Relaxed point defects in Sr2CuGaO3S (P4/nmm)

Each is one defect in a periodic cell, named by the atoms that it adds and removes. Nearby atoms may have rearranged, and its site needn't be the most stable one. Unless it was free, the lattice is the bulk crystal's, which may come from another functional.

One Cu vacancy (Cu15Ga16O48S16Sr32), relaxed in r2SCAN:
127
Lattice="7.7163 7.7163 0 -7.7163 7.7163 0 0 15.4326 15.746" pbc="T T T"
Cu 1.041 2.817 0
Cu -2.891 2.897 0
Cu -4.823 4.844 0.002
Cu -0.965 4.823 0
Cu 2.894 4.801 0.002
Cu 0.962 6.749 0
Cu 4.826 6.749 0
Cu -6.675 6.828 0
Cu -2.97 6.828 0
Cu 2.894 8.681 0
Cu -2.97 10.534 0
Cu 0.962 10.613 0
Cu -0.965 12.539 0
S -0.962 2.897 1.396
S -4.823 6.72 1.423
S -0.967 6.749 1.396
S 2.894 6.761 1.403
S -4.823 10.641 1.423
S -0.967 10.613 1.396
S 2.894 10.6 1.403
S -0.962 14.465 1.396
Sr 0.973 4.821 2.901
Sr -2.917 8.681 2.876
Sr 0.958 8.681 2.907
Sr 4.829 8.681 2.907
Sr -2.902 12.537 2.901
Sr 0.973 12.541 2.901
Sr 4.814 12.541 2.901
Sr 0.988 16.397 2.876
O 0.963 6.755 4.538
O -0.972 8.681 4.529
O 2.894 8.681 4.535
O -2.895 10.611 4.534
O 0.963 10.607 4.538
O 4.824 10.607 4.538
O -0.965 12.539 4.537
O 6.752 12.539 4.537
O -2.892 14.471 4.538
O 0.966 14.467 4.534
O 4.821 14.467 4.534
O -0.957 16.397 4.529
O 2.894 16.397 4.54
O 0.966 18.327 4.534
O -4.823 12.547 4.552
O 2.894 12.531 4.552
Ga -0.968 6.753 4.902
Ga -4.823 10.611 4.901
Ga -0.968 10.609 4.902
Ga 2.894 10.607 4.909
Ga -4.823 14.471 4.909
Ga -0.961 14.469 4.902
Ga 2.894 14.467 4.901
Ga -0.961 18.325 4.902
Sr 0.962 8.681 6.51
Sr -2.894 12.539 6.508
Sr 0.965 12.539 6.508
Sr 4.823 12.539 6.508
Sr -2.891 16.397 6.51
Sr 0.968 16.397 6.504
Sr 4.819 16.397 6.504
Sr 0.965 20.255 6.508
O -0.966 10.608 6.779
O 2.894 10.604 6.784
O -4.823 14.474 6.784
O -0.963 14.47 6.779
O 2.894 14.469 6.779
O 6.75 14.47 6.779
O -0.963 18.325 6.779
O 2.894 18.326 6.779
O -2.895 12.538 8.967
O 0.966 12.54 8.967
O -6.746 16.397 8.962
O -2.9 16.397 8.962
O 0.965 16.397 8.967
O 4.822 16.397 8.967
O -2.895 20.257 8.967
O 0.966 20.254 8.967
Sr -0.965 10.61 9.238
Sr -4.823 14.465 9.236
Sr -0.964 14.468 9.238
Sr 2.894 14.472 9.242
Sr -4.823 18.329 9.236
Sr -0.964 18.326 9.238
Sr 2.894 18.322 9.242
Sr -0.965 22.184 9.238
Ga 0.966 12.542 10.844
Ga -2.897 16.397 10.837
Ga 0.963 16.397 10.845
Ga 4.824 16.397 10.845
Ga -2.895 20.259 10.844
Ga 0.966 20.252 10.844
Ga 4.821 20.252 10.844
Ga 0.968 24.113 10.837
O -0.965 12.539 11.209
O -2.897 14.467 11.208
O 0.963 14.47 11.212
O -4.823 16.397 11.211
O -0.973 16.397 11.194
O 2.894 16.397 11.206
O -6.749 18.327 11.208
O -2.897 18.327 11.208
O 0.963 18.325 11.212
O 4.824 18.325 11.212
O 2.894 20.248 11.217
O -4.823 20.263 11.217
O -0.965 20.255 11.209
O -2.892 22.186 11.212
O 0.968 22.183 11.208
O -0.956 24.113 11.194
Sr -0.962 14.476 12.845
Sr -4.823 18.332 12.839
Sr -0.962 18.318 12.845
Sr -0.967 22.193 12.845
Sr 2.894 22.178 12.839
Sr -0.967 26.034 12.845
Sr 2.894 18.302 12.87
Sr -4.823 22.208 12.87
S 0.933 16.397 14.323
S -2.891 20.258 14.35
S 0.962 20.252 14.35
S 4.826 20.252 14.35
S -2.862 24.113 14.323
S 0.974 24.113 14.343
S 4.813 24.113 14.343
S 0.962 27.974 14.35
Cu -0.943 16.397 15.744
Cu -0.986 24.113 15.744
